Relaxed structures: Fm-3m Cu(111) on P4/nmm BaZrN2(001)

10 cells of Cu(111) on 3 of BaZrN2(001), with [1-21] along [100]; the film is strained by −1.0% and −4.8% in the plane and +1.8% along its normal. The learned potential PET-MAD placed the film on the substrate, for up to three pairs of terminations. DFT then relaxed up to 6 Å on each side of the interface, with the rest of the substrate held and the rest of the film rigid, and the same atoms of each slab alone.

The interface (Ba18Cu60N36Zr18), relaxed in r2SCAN+rVV10:
132
Lattice="4.1627 0 0 0 12.488 0 0 0 50.4" pbc="T T F"
Ba 0.007 2.078 7.049
Ba 0.007 6.241 7.049
Ba 0.007 10.404 7.049
N 2.077 4.157 7.397
N 2.077 8.32 7.397
N 2.077 12.483 7.397
Zr 2.082 4.161 9.373
Zr 2.082 8.323 9.373
Zr 2.082 12.486 9.373
N 2.081 2.079 10.11
N 0.002 4.159 10.107
N 2.081 6.242 10.11
N 0.002 8.322 10.107
N 2.081 10.404 10.11
N 0.002 12.485 10.107
Zr 0 2.081 10.83
Zr 0 6.244 10.83
Zr 0 10.406 10.83
N 0 2.081 12.82
N 0 6.244 12.82
N 0 10.407 12.82
Ba 2.081 0 13.003
Ba 2.081 4.163 13.003
Ba 2.081 8.325 13.003
Ba 0 2.081 15.547
Ba 0 6.244 15.547
Ba 0 10.407 15.547
N 2.081 0 15.73
N 2.081 4.163 15.73
N 2.081 8.325 15.73
Zr 2.081 0 17.722
Zr 2.081 4.163 17.722
Zr 2.081 8.325 17.722
N 0 0 18.456
N 2.081 2.081 18.456
N 0 4.163 18.456
N 2.081 6.244 18.456
N 0 8.325 18.456
N 2.081 10.407 18.456
Zr 0 2.081 19.19
Zr 0 6.244 19.19
Zr 0 10.407 19.19
N 0 2.081 21.181
N 0 6.244 21.181
N 0 10.407 21.181
Ba 2.081 0 21.364
Ba 2.081 4.163 21.364
Ba 2.081 8.325 21.364
Ba 0 2.081 23.909
Ba 0 6.244 23.909
Ba 0 10.407 23.909
N 2.081 0 24.092
N 2.081 4.163 24.092
N 2.081 8.325 24.092
Zr 2.081 4.165 26.09
Zr 2.081 8.325 26.092
Zr 2.081 12.486 26.09
N 2.081 2.082 26.79
N 0 4.166 26.793
N 2.081 6.246 26.802
N 0 8.326 26.802
N 2.081 10.406 26.802
N 0 12.485 26.793
Zr 0 2.081 27.545
Zr 4.162 6.243 27.559
Zr 0 10.408 27.559
N 0.003 2.087 29.506
N 0.003 6.242 29.525
N 0.004 10.419 29.525
Ba 2.078 -0.001 29.913
Ba 2.078 4.144 29.912
Ba 2.066 8.315 29.917
Cu 4.136 5.835 32.823
Cu 4.136 10.817 32.824
Cu 4.138 0.836 32.943
Cu 4.138 3.329 32.943
Cu 2.053 2.082 33.016
Cu 2.052 7.074 33.042
Cu 4.139 8.326 32.987
Cu 2.052 9.579 33.041
Cu 2.05 4.585 33.071
Cu 2.05 12.068 33.072
Cu 3.538 4.587 35.044
Cu 3.539 12.066 35.045
Cu 1.439 0.839 35.1
Cu 3.529 2.082 35.064
Cu 1.439 3.326 35.099
Cu 1.434 5.832 35.097
Cu 3.533 7.067 35.056
Cu 1.441 8.326 35.103
Cu 3.533 9.585 35.055
Cu 1.434 10.82 35.098
Cu 2.927 0.831 37.155
Cu 0.841 2.082 37.179
Cu 2.927 3.334 37.155
Cu 0.841 4.58 37.173
Cu 2.926 5.827 37.156
Cu 0.841 7.078 37.177
Cu 2.928 8.326 37.154
Cu 0.841 9.575 37.177
Cu 2.926 10.825 37.155
Cu 0.841 12.073 37.173
Cu 0.192 0.833 39.265
Cu 2.273 2.082 39.265
Cu 0.192 3.331 39.265
Cu 2.273 4.58 39.265
Cu 0.192 5.828 39.265
Cu 2.273 7.077 39.265
Cu 0.192 8.326 39.265
Cu 2.273 9.575 39.265
Cu 0.192 10.824 39.265
Cu 2.273 12.072 39.265
Cu 1.609 0.828 41.327
Cu 3.69 2.077 41.327
Cu 1.609 3.326 41.327
Cu 3.69 4.575 41.327
Cu 1.609 5.823 41.327
Cu 3.69 7.072 41.327
Cu 1.609 8.321 41.327
Cu 3.69 9.57 41.327
Cu 1.609 10.819 41.327
Cu 3.69 12.068 41.327
Cu 3.029 0.828 43.394
Cu 0.947 2.076 43.394
Cu 3.029 3.325 43.394
Cu 0.947 4.574 43.394
Cu 3.029 5.823 43.394
Cu 0.947 7.072 43.394
Cu 3.029 8.32 43.394
Cu 0.947 9.569 43.394
Cu 3.029 10.818 43.394
Cu 0.947 12.067 43.394

The strained slab of Fm-3m Cu(111) alone (Cu60), relaxed in r2SCAN+rVV10:
60
Lattice="4.1627 0 0 0 12.488 0 0 0 24" pbc="T T F"
Cu 4.151 0.836 6.762
Cu 2.07 2.084 6.762
Cu 4.151 3.333 6.762
Cu 2.07 4.582 6.762
Cu 4.151 5.831 6.762
Cu 2.07 7.08 6.762
Cu 4.151 8.329 6.762
Cu 2.07 9.577 6.762
Cu 4.151 10.826 6.762
Cu 2.07 12.075 6.762
Cu 1.438 0.836 8.846
Cu 3.519 2.084 8.846
Cu 1.438 3.333 8.846
Cu 3.519 4.582 8.846
Cu 1.438 5.831 8.846
Cu 3.519 7.08 8.846
Cu 1.438 8.328 8.846
Cu 3.519 9.577 8.846
Cu 1.438 10.826 8.846
Cu 3.519 12.075 8.846
Cu 2.906 0.836 10.936
Cu 0.825 2.084 10.936
Cu 2.906 3.333 10.936
Cu 0.825 4.582 10.937
Cu 2.906 5.831 10.936
Cu 0.825 7.08 10.937
Cu 2.906 8.328 10.936
Cu 0.825 9.577 10.937
Cu 2.906 10.826 10.936
Cu 0.825 12.075 10.937
Cu 0.173 0.836 13.037
Cu 2.254 2.084 13.037
Cu 0.173 3.333 13.037
Cu 2.254 4.582 13.037
Cu 0.173 5.831 13.037
Cu 2.254 7.08 13.037
Cu 0.173 8.328 13.037
Cu 2.254 9.577 13.037
Cu 0.173 10.826 13.037
Cu 2.254 12.075 13.037
Cu 1.59 0.831 15.098
Cu 3.671 2.079 15.098
Cu 1.59 3.328 15.098
Cu 3.671 4.577 15.098
Cu 1.59 5.826 15.098
Cu 3.671 7.075 15.098
Cu 1.59 8.323 15.098
Cu 3.671 9.572 15.098
Cu 1.59 10.821 15.098
Cu 3.671 12.07 15.098
Cu 3.01 0.83 17.165
Cu 0.928 2.079 17.165
Cu 3.01 3.328 17.165
Cu 0.928 4.576 17.165
Cu 3.01 5.825 17.165
Cu 0.928 7.074 17.165
Cu 3.01 8.323 17.165
Cu 0.928 9.571 17.165
Cu 3.01 10.82 17.165
Cu 0.928 12.069 17.165
